Relaxed structures from a DFT study of F on O's site in amorphous Ga-Zn oxide (Ga:Zn = 2:1)

They can include metastable forms and reference structures, such as a clean host or a free molecule. Learned potentials proposed many of the starting structures, and made any amorphous part.

A periodic cell (FGa48O95Zn24, charge +1), relaxed in r2SCAN:
168
Lattice="12.7739 0 0 0 12.7739 0 0 0 12.7739" pbc="T T T"
O 5.351 9.959 0.005
Ga 8.993 1.677 0.087
Ga 0.86 4.547 0.128
O 7.106 4.915 0.325
Ga 4.661 11.679 0.348
O 2.823 11.6 0.447
Ga 3.573 5.562 0.588
Ga 9.093 11.501 0.555
Ga 4.209 8.519 0.75
Zn 3.438 2.882 1.037
O 10.798 7.904 0.978
O 0.062 10.036 1.068
Ga 1.95 10.047 1.083
O 9.859 0.286 1.23
O 12.684 0.838 1.211
Ga 11.496 6.234 1.224
Ga 7.077 9.015 1.238
Zn 1.704 0.146 1.371
O 7.92 2.44 1.474
O 2.18 4.597 1.511
O 7.736 10.719 1.507
Ga 6.533 3.774 1.721
Zn 8.364 5.901 1.715
O 12.611 3.885 1.766
O 10.107 5.121 1.85
O 2.972 1.371 1.921
O 5.393 12.387 1.853
O 8.224 7.788 2.062
O 5.584 8.365 2.108
Ga 11.286 0.672 2.345
O 3.024 8.928 2.29
O 5.076 2.987 2.434
O 4.22 5.917 2.425
Ga 9.832 8.458 2.505
O 10.391 10.176 2.467
O 12.675 6.472 2.597
O 1.354 11.395 2.715
Ga 11.08 3.84 2.771
Ga 12.297 10.612 2.798
O 7.046 5.13 2.949
Zn 4.556 1.073 2.959
Ga 8.55 1.754 3.107
O 10.403 2.156 3.088
Ga 1.022 4.697 3.085
Ga 6.607 11.835 3.111
Zn 2.979 7.189 3.314
Zn 5.998 6.872 3.421
O 8.221 12.741 3.471
Zn 4.07 4.324 3.579
O 11.52 12.159 3.594
Zn 4.59 9.446 3.651
Zn 9.628 11.429 3.812
O 2.266 3.546 3.976
O 10.275 7.433 4.018
O 12.701 9.227 4.039
O 6.283 10.299 3.998
Ga 12.165 7.397 4.1
O 12.06 4.274 4.307
O 1.709 6.091 4.258
Ga 2.163 11.818 4.274
O 5.63 0.267 4.43
O 7.821 2.542 4.56
Zn 7.19 4.351 4.744
O 4.432 7.594 4.67
O 2.914 0.654 4.755
O 7.317 7.552 4.849
O 3.477 10.64 4.795
Ga 2.121 2.246 5.188
O 5.243 4.425 5.171
Ga 8.95 6.926 5.317
Zn 7.387 9.452 5.255
O 9.092 10.417 5.34
Zn 7.118 0.98 5.461
O 0.819 11.578 5.554
O 0.374 1.789 5.726
O 8.76 5.106 5.691
Ga 0.24 9.792 5.778
Ga 12.103 3.353 5.879
O 12.505 7.183 5.906
Zn 4.432 0.205 6.016
Ga 1.137 5.969 5.983
Ga 4.253 7.161 6.413
Ga 12.758 0.137 6.489
Ga 4.915 3.274 6.522
Ga 3.285 10.264 6.569
O 10.945 12.664 6.617
O 8.314 0.141 6.71
O 3.136 2.809 6.657
O 10.505 2.86 6.703
O 1.728 9.275 6.704
Ga 10.161 10.95 6.715
O 5.675 1.568 6.887
O 0.534 4.454 6.853
O 9.456 7.786 6.884
O 11.587 9.829 6.854
O 2.561 6.575 7.015
Ga 9.701 1.203 7.258
Ga 9.258 4.277 7.263
O 4.152 8.848 7.331
Zn 11.344 7.902 7.442
O 6.861 9.702 7.382
O 3.464 11.894 7.395
F 10.944 5.213 7.699
O 5.591 6.829 7.728
O 5.947 3.877 7.914
Ga 8.455 8.842 7.977
Zn 7.527 11.633 7.982
Zn 2.171 3.601 8.09
Ga 1.916 8.044 8.096
O 8.444 2.642 8.212
O 9.215 10.518 8.304
O 0.504 12.673 8.259
Ga 5.679 8.619 8.409
O 8.336 5.355 8.526
Ga 6.539 2.063 8.553
Ga 6.479 5.467 8.585
O 0.15 8.175 8.671
O 0.573 2.839 8.845
Ga 2.237 12.1 8.817
Ga 12.261 4.287 8.852
O 10.279 0.935 9.089
O 6.932 0.272 9.173
O 7.681 7.919 9.377
Ga 11.851 0.01 9.539
O 3.122 4.496 9.516
O 10.534 7.439 9.475
O 2.028 10.417 9.53
O 2.679 7.545 9.678
O 2.707 0.762 9.842
Ga 9.537 2.476 9.787
O 0.335 5.676 9.762
Ga 8.982 6.593 9.785
Zn 0.17 9.919 9.798
O 11.436 11.056 9.815
O 10.795 3.784 9.886
O 5.096 9.172 10.037
O 5.553 2.389 10.107
Ga 12.206 7.241 10.193
Ga 2.195 5.876 10.279
Zn 1.287 1.951 10.378
Zn 9.649 10.597 10.357
Zn 4.422 0.941 10.473
O 6.277 5.269 10.475
O 7.625 10.708 10.618
Zn 4.58 3.958 10.671
Zn 3.146 9.193 10.673
Ga 7.039 12.457 10.91
O 12.582 0.745 11.011
O 8.331 2.675 11.198
Ga 6.435 9.455 11.24
O 9.066 5.568 11.319
O 12.475 8.642 11.324
Ga 7.658 4.369 11.407
O 5.337 12.519 11.612
Zn 10.667 4.434 11.747
O 0.892 2.927 12.041
O 8.38 0.081 12.079
O 2.089 5.731 12.074
Zn 6.27 6.542 12.124
O 7.247 8.193 12.29
O 10.1 10.37 12.278
O 12.077 5.576 12.391
Ga 12.265 1.792 12.485
O 2.689 8.997 12.501
O 10.605 2.602 12.566
O 4.359 4.01 12.598
O 4.506 6.958 12.581
Ga 11.534 9.293 12.746

A periodic cell (FGa48O95Zn24, charge +1), relaxed in HSE06:
168
Lattice="12.7739 0 0 0 12.7739 0 0 0 12.7739" pbc="T T T"
O 5.346 9.961 0.001
Ga 8.989 1.67 0.087
Ga 0.857 4.543 0.134
O 7.104 4.905 0.318
Ga 4.663 11.676 0.353
Ga 9.086 11.499 0.544
O 2.831 11.584 0.462
Ga 3.572 5.554 0.58
Ga 4.217 8.517 0.747
Zn 3.423 2.892 1.042
O 10.817 7.896 0.988
O 0.074 10.029 1.077
Ga 1.959 10.034 1.079
O 9.852 0.277 1.225
O 12.68 0.834 1.2
Ga 11.51 6.227 1.25
Ga 7.087 9.002 1.23
Zn 1.702 0.135 1.38
O 7.92 2.432 1.471
O 2.181 4.587 1.506
O 7.752 10.696 1.492
Ga 6.541 3.77 1.714
Zn 8.373 5.886 1.713
O 12.618 3.891 1.785
O 5.415 12.38 1.845
O 2.995 1.347 1.888
O 10.121 5.119 1.873
O 8.237 7.777 2.041
O 5.593 8.365 2.099
Ga 11.284 0.665 2.33
O 3.033 8.925 2.284
O 5.081 2.99 2.413
O 4.217 5.908 2.413
Ga 9.834 8.448 2.5
O 10.407 10.154 2.481
O 12.678 6.475 2.623
O 1.354 11.396 2.728
Ga 11.09 3.833 2.787
Ga 12.305 10.607 2.803
Zn 4.579 1.077 2.927
O 7.048 5.123 2.939
Ga 8.559 1.739 3.095
O 10.405 2.15 3.067
Ga 1.035 4.679 3.091
Ga 6.597 11.841 3.131
Zn 2.99 7.179 3.305
Zn 6.005 6.878 3.415
O 8.219 12.732 3.458
Zn 4.08 4.318 3.576
O 11.516 12.155 3.575
Zn 4.583 9.445 3.657
Zn 9.63 11.419 3.802
O 2.275 3.517 3.961
O 10.271 7.436 4.021
O 6.274 10.303 4.001
Ga 12.152 7.411 4.105
O 12.708 9.231 4.051
O 12.064 4.254 4.319
O 1.738 6.059 4.251
Ga 2.16 11.821 4.284
O 5.629 0.273 4.428
O 7.838 2.534 4.543
Zn 7.201 4.337 4.729
O 4.433 7.59 4.67
O 2.902 0.655 4.769
O 7.328 7.559 4.838
O 3.465 10.643 4.809
Ga 2.121 2.248 5.199
O 5.257 4.393 5.161
Ga 8.948 6.925 5.318
Zn 7.385 9.46 5.255
O 9.087 10.436 5.348
Zn 7.116 0.994 5.459
O 0.814 11.586 5.559
O 0.378 1.794 5.746
O 8.756 5.109 5.698
Ga 0.25 9.803 5.782
Ga 12.112 3.357 5.899
O 12.517 7.177 5.896
Zn 4.422 0.218 6.016
Ga 1.146 5.968 5.963
Ga 4.25 7.188 6.416
Ga 12.757 0.142 6.496
Ga 4.913 3.276 6.527
Ga 3.286 10.274 6.582
O 10.947 12.662 6.627
O 8.313 0.162 6.717
O 3.137 2.822 6.659
O 10.502 2.861 6.703
O 1.728 9.294 6.727
Ga 10.164 10.949 6.716
O 0.561 4.458 6.833
O 11.584 9.828 6.833
O 5.674 1.574 6.887
O 9.452 7.792 6.877
O 2.556 6.601 6.999
Ga 9.708 1.206 7.258
Ga 9.254 4.272 7.261
O 4.174 8.866 7.319
Zn 11.342 7.91 7.422
O 6.871 9.701 7.385
O 3.458 11.901 7.405
F 10.96 5.184 7.716
O 5.585 6.832 7.726
O 5.947 3.881 7.911
Ga 8.46 8.843 7.976
Zn 7.542 11.64 7.983
Zn 2.154 3.644 8.072
Ga 1.89 8.038 8.092
O 8.44 2.649 8.218
O 9.219 10.514 8.303
O 0.501 12.686 8.263
Ga 5.689 8.62 8.406
O 8.335 5.356 8.516
Ga 6.537 2.062 8.551
Ga 6.479 5.471 8.575
O 0.134 8.188 8.666
Ga 2.232 12.11 8.824
O 0.57 2.869 8.853
Ga 12.245 4.291 8.91
O 10.281 0.95 9.085
O 6.929 0.272 9.18
O 7.681 7.912 9.361
Ga 11.845 0.017 9.536
O 3.105 4.523 9.514
O 10.52 7.436 9.471
O 2.021 10.439 9.549
O 2.652 7.553 9.672
Ga 9.526 2.477 9.788
O 0.318 5.697 9.778
Ga 8.974 6.589 9.78
Zn 0.169 9.932 9.816
O 11.433 11.069 9.814
O 2.703 0.759 9.858
O 10.783 3.779 9.915
O 5.104 9.168 10.031
O 5.536 2.387 10.087
Ga 12.189 7.265 10.178
Ga 2.182 5.89 10.292
Zn 1.279 1.952 10.375
Zn 9.655 10.591 10.368
Zn 4.426 0.931 10.476
O 6.282 5.265 10.462
O 7.624 10.706 10.627
Zn 4.572 3.963 10.652
Zn 3.145 9.199 10.665
Ga 7.037 12.453 10.912
O 12.571 0.756 11.003
O 8.329 2.677 11.199
Ga 6.426 9.462 11.244
O 9.054 5.564 11.31
O 12.456 8.647 11.323
Ga 7.65 4.366 11.401
O 5.341 12.516 11.618
Zn 10.651 4.433 11.774
O 0.879 2.929 12.044
O 8.379 0.081 12.075
O 2.079 5.732 12.081
Zn 6.261 6.535 12.114
O 7.23 8.191 12.281
O 10.112 10.371 12.287
O 12.072 5.556 12.423
Ga 12.26 1.79 12.481
O 2.699 8.993 12.499
O 10.599 2.589 12.569
O 4.341 4.009 12.578
O 4.503 6.953 12.587
Ga 11.539 9.291 12.761

A periodic cell (FGa48O95Zn24, charge -1), relaxed in r2SCAN:
168
Lattice="12.7739 0 0 0 12.7739 0 0 0 12.7739" pbc="T T T"
Ga 8.974 1.654 0.101
Ga 0.925 4.51 0.124
O 7.109 4.922 0.337
O 2.822 11.604 0.419
Ga 4.665 11.717 0.359
Ga 9.091 11.48 0.513
Ga 3.634 5.543 0.563
Ga 4.209 8.527 0.707
Zn 3.515 2.861 1.01
O 10.813 7.889 0.985
O 0.073 10.028 1.032
Ga 1.956 10.043 1.035
O 9.841 0.26 1.234
O 12.687 0.806 1.186
Ga 11.528 6.232 1.23
Ga 7.065 9.027 1.172
Zn 1.714 0.151 1.356
O 7.923 2.439 1.482
O 2.233 4.551 1.496
O 7.745 10.706 1.485
Zn 8.39 5.889 1.646
Ga 6.558 3.797 1.739
O 12.663 3.824 1.804
O 10.144 5.104 1.85
O 3.016 1.351 1.879
O 5.357 12.358 1.918
O 8.213 7.778 1.983
O 5.582 8.395 2.079
O 3.017 8.933 2.241
Ga 11.28 0.671 2.318
O 5.102 2.988 2.438
O 4.265 5.898 2.382
O 10.403 10.164 2.449
Ga 9.797 8.465 2.478
O 12.694 6.479 2.602
O 1.355 11.427 2.704
Ga 11.114 3.828 2.786
Ga 12.301 10.624 2.755
Zn 4.547 1.092 3.009
O 7.095 5.15 2.958
Ga 8.552 1.758 3.114
O 10.409 2.148 3.083
Ga 1.083 4.632 3.075
Zn 2.997 7.182 3.224
Ga 6.574 11.85 3.199
Zn 6.041 6.913 3.4
O 8.201 12.752 3.465
Zn 4.108 4.333 3.592
Zn 4.58 9.455 3.648
O 11.516 12.156 3.562
Zn 9.612 11.426 3.761
O 2.325 3.493 3.961
Ga 12.127 7.438 4.049
O 10.245 7.462 4.009
O 12.722 9.249 4.003
O 6.263 10.3 4.053
O 1.794 6.034 4.187
O 12.068 4.268 4.324
Ga 2.173 11.884 4.258
O 5.625 0.302 4.493
O 7.835 2.59 4.545
O 4.403 7.607 4.586
O 2.938 0.704 4.788
Zn 7.23 4.41 4.776
O 7.322 7.59 4.832
O 3.404 10.626 4.77
O 5.279 4.469 5.164
Ga 2.164 2.307 5.284
O 9.069 10.426 5.274
Ga 8.935 6.979 5.361
Zn 7.332 9.489 5.402
Zn 7.105 1.076 5.496
O 0.824 11.641 5.53
O 0.404 1.799 5.748
Ga 0.247 9.873 5.723
O 8.766 5.155 5.784
O 12.494 7.158 5.824
Ga 12.125 3.363 5.911
Ga 1.129 5.954 5.877
Zn 4.432 0.332 6.111
Ga 4.181 7.177 6.33
Ga 12.731 0.16 6.496
Ga 5.009 3.472 6.646
Ga 3.25 10.295 6.56
O 10.922 12.681 6.575
O 8.291 0.205 6.712
O 3.233 2.889 6.707
O 10.513 2.878 6.708
O 0.691 4.401 6.717
Ga 10.083 10.961 6.685
O 1.654 9.345 6.769
O 11.566 9.887 6.753
O 5.705 1.705 6.921
O 2.466 6.644 6.945
O 9.443 7.804 6.936
O 4.169 8.886 7.202
Ga 9.709 1.217 7.257
Zn 11.322 7.989 7.269
Ga 9.303 4.326 7.352
O 6.884 9.709 7.404
O 3.422 11.929 7.393
O 5.391 6.707 7.599
F 11.125 5.123 7.743
O 6.2 4.06 7.933
Zn 7.519 11.633 7.992
Zn 2.181 3.743 8.068
Ga 1.736 8.001 8.065
Ga 8.438 8.751 8.238
O 9.169 10.595 8.244
O 8.507 2.677 8.261
Ga 5.617 8.561 8.347
O 0.464 12.676 8.262
Ga 6.608 2.162 8.566
Ga 6.699 5.792 8.635
O 12.715 8.066 8.637
O 8.615 5.443 8.71
O 0.624 2.84 8.802
Ga 2.185 12.082 8.819
Ga 12.29 4.235 9.035
O 10.29 0.922 9.083
O 7.097 7.666 9.12
O 6.93 0.319 9.17
O 3.189 4.569 9.49
O 1.926 10.418 9.53
O 2.581 7.604 9.627
Ga 11.804 12.698 9.552
O 0.458 5.635 9.747
O 9.537 8.375 9.705
Ga 9.56 2.438 9.833
Zn 0.103 9.801 9.808
O 11.42 10.985 9.834
O 2.71 0.706 9.871
Ga 9.688 6.516 9.94
O 4.973 9.3 9.95
O 5.518 2.422 10.037
O 10.853 3.697 10.034
Ga 12.017 7.046 10.193
Zn 1.287 1.908 10.334
Ga 2.246 5.921 10.284
Zn 9.665 10.244 10.33
Zn 4.452 0.944 10.425
O 6.338 5.263 10.49
Zn 4.661 4.034 10.618
Zn 3.102 9.24 10.622
O 7.567 10.682 10.589
Ga 7.05 12.436 10.881
O 12.565 0.732 10.98
O 8.346 2.682 11.227
Ga 6.313 9.481 11.169
O 12.422 8.52 11.281
Ga 7.727 4.416 11.414
O 9.155 5.567 11.502
O 5.361 12.583 11.645
Zn 10.676 4.382 11.903
O 0.896 2.9 12.009
Zn 6.301 6.57 12.017
O 8.373 0.073 12.072
O 2.146 5.715 12.078
O 7.188 8.248 12.217
O 10.127 10.354 12.287
Ga 12.274 1.763 12.462
O 12.147 5.507 12.451
O 2.674 8.985 12.457
O 10.615 2.551 12.648
O 4.402 3.995 12.562
O 4.536 6.963 12.551
Ga 11.544 9.253 12.707
O 5.309 9.991 12.757

A periodic cell (FGa48O95Zn24, charge -1), relaxed in HSE06:
168
Lattice="12.7739 0 0 0 12.7739 0 0 0 12.7739" pbc="T T T"
Ga 8.973 1.652 0.098
Ga 0.921 4.511 0.125
O 7.11 4.912 0.33
O 2.829 11.591 0.438
Ga 4.668 11.715 0.367
Ga 9.088 11.48 0.492
Ga 3.632 5.538 0.557
Ga 4.219 8.527 0.706
Zn 3.5 2.874 1.018
O 10.827 7.883 0.99
O 0.086 10.022 1.043
Ga 1.965 10.029 1.028
O 9.836 0.254 1.225
O 12.684 0.811 1.181
Ga 11.537 6.227 1.246
Ga 7.079 9.013 1.165
Zn 1.711 0.14 1.369
O 7.922 2.431 1.478
O 2.231 4.542 1.49
O 7.769 10.68 1.46
Zn 8.396 5.875 1.644
Ga 6.564 3.792 1.732
O 12.665 3.835 1.815
O 3.033 1.333 1.854
O 10.153 5.103 1.864
O 5.378 12.352 1.916
O 8.227 7.766 1.968
O 5.594 8.398 2.073
O 3.027 8.931 2.235
Ga 11.276 0.664 2.303
O 5.106 2.992 2.421
O 4.256 5.892 2.373
Ga 9.803 8.454 2.474
O 10.423 10.141 2.465
O 12.691 6.486 2.616
O 1.351 11.435 2.724
Ga 11.119 3.822 2.793
Ga 12.31 10.62 2.765
O 7.093 5.144 2.948
Zn 4.564 1.097 2.981
Ga 8.558 1.744 3.101
O 10.408 2.143 3.061
Ga 1.091 4.618 3.077
Zn 3.003 7.175 3.22
Ga 6.556 11.864 3.231
Zn 6.048 6.922 3.398
O 11.51 12.154 3.544
O 8.196 12.744 3.452
Zn 4.118 4.331 3.589
Zn 4.572 9.455 3.656
Zn 9.61 11.415 3.747
O 2.329 3.481 3.957
O 10.245 7.463 4.012
O 12.732 9.251 4.017
Ga 12.122 7.448 4.053
O 6.251 10.309 4.062
O 1.798 6.02 4.178
O 12.066 4.249 4.329
Ga 2.166 11.889 4.275
O 5.62 0.314 4.495
O 7.847 2.58 4.527
O 4.401 7.604 4.587
O 2.924 0.708 4.806
Zn 7.241 4.397 4.76
O 7.335 7.594 4.825
O 3.392 10.631 4.785
O 5.293 4.442 5.157
Ga 2.16 2.315 5.294
O 9.065 10.447 5.28
Ga 8.937 6.976 5.362
Zn 7.337 9.494 5.4
Zn 7.103 1.092 5.498
O 0.815 11.646 5.541
Ga 0.255 9.879 5.73
O 0.405 1.802 5.766
O 8.765 5.155 5.786
O 12.5 7.152 5.819
Ga 12.126 3.364 5.922
Ga 1.132 5.952 5.863
Zn 4.418 0.345 6.115
Ga 4.175 7.197 6.334
Ga 12.729 0.165 6.506
Ga 5.011 3.472 6.647
Ga 3.248 10.301 6.573
O 10.924 12.678 6.587
O 8.287 0.224 6.721
O 3.235 2.902 6.707
O 10.508 2.877 6.708
O 0.706 4.4 6.695
O 11.563 9.882 6.737
Ga 10.088 10.958 6.686
O 1.654 9.357 6.788
O 5.703 1.708 6.923
O 2.458 6.664 6.928
O 9.443 7.804 6.931
O 4.184 8.9 7.194
Ga 9.713 1.218 7.26
Ga 9.301 4.323 7.348
Zn 11.324 7.989 7.257
O 6.891 9.706 7.409
O 3.416 11.931 7.404
O 5.38 6.708 7.594
F 11.137 5.103 7.749
O 6.196 4.061 7.93
Zn 7.531 11.638 7.996
Zn 2.179 3.761 8.067
Ga 1.719 7.995 8.063
Ga 8.438 8.748 8.231
O 9.172 10.589 8.238
O 8.503 2.681 8.265
Ga 5.624 8.558 8.343
O 0.462 12.688 8.27
Ga 6.605 2.159 8.565
Ga 6.696 5.789 8.625
O 12.708 8.073 8.638
O 8.615 5.44 8.699
O 0.626 2.869 8.814
Ga 2.18 12.091 8.828
O 10.292 0.936 9.082
Ga 12.283 4.246 9.068
O 7.101 7.651 9.092
O 6.924 0.318 9.178
O 3.18 4.59 9.493
O 1.922 10.437 9.55
O 2.567 7.606 9.62
Ga 11.798 12.705 9.553
O 9.521 8.369 9.704
Ga 9.554 2.443 9.831
O 0.45 5.651 9.757
Zn 0.103 9.81 9.82
O 11.419 10.995 9.829
O 2.707 0.707 9.88
Ga 9.675 6.511 9.934
O 4.984 9.285 9.948
O 5.503 2.42 10.021
O 10.846 3.696 10.043
Ga 12.008 7.061 10.189
Zn 1.276 1.907 10.333
Ga 2.238 5.932 10.293
Zn 9.675 10.23 10.332
Zn 4.454 0.936 10.431
O 6.344 5.258 10.482
Zn 4.659 4.037 10.607
Zn 3.105 9.239 10.613
O 7.562 10.686 10.6
Ga 7.047 12.436 10.885
O 12.553 0.74 10.977
O 8.346 2.685 11.225
Ga 6.308 9.491 11.176
O 12.41 8.526 11.284
Ga 7.724 4.413 11.409
O 9.148 5.56 11.491
O 5.363 12.581 11.653
Zn 10.671 4.384 11.909
O 0.883 2.905 12.011
Zn 6.29 6.563 12.009
O 8.372 0.078 12.066
O 2.139 5.718 12.083
O 7.171 8.244 12.21
O 10.147 10.36 12.29
Ga 12.27 1.765 12.46
O 12.143 5.5 12.469
O 2.687 8.982 12.454
O 10.61 2.545 12.643
O 4.388 3.997 12.55
O 4.534 6.96 12.56
Ga 11.552 9.252 12.722
O 5.304 9.994 12.755
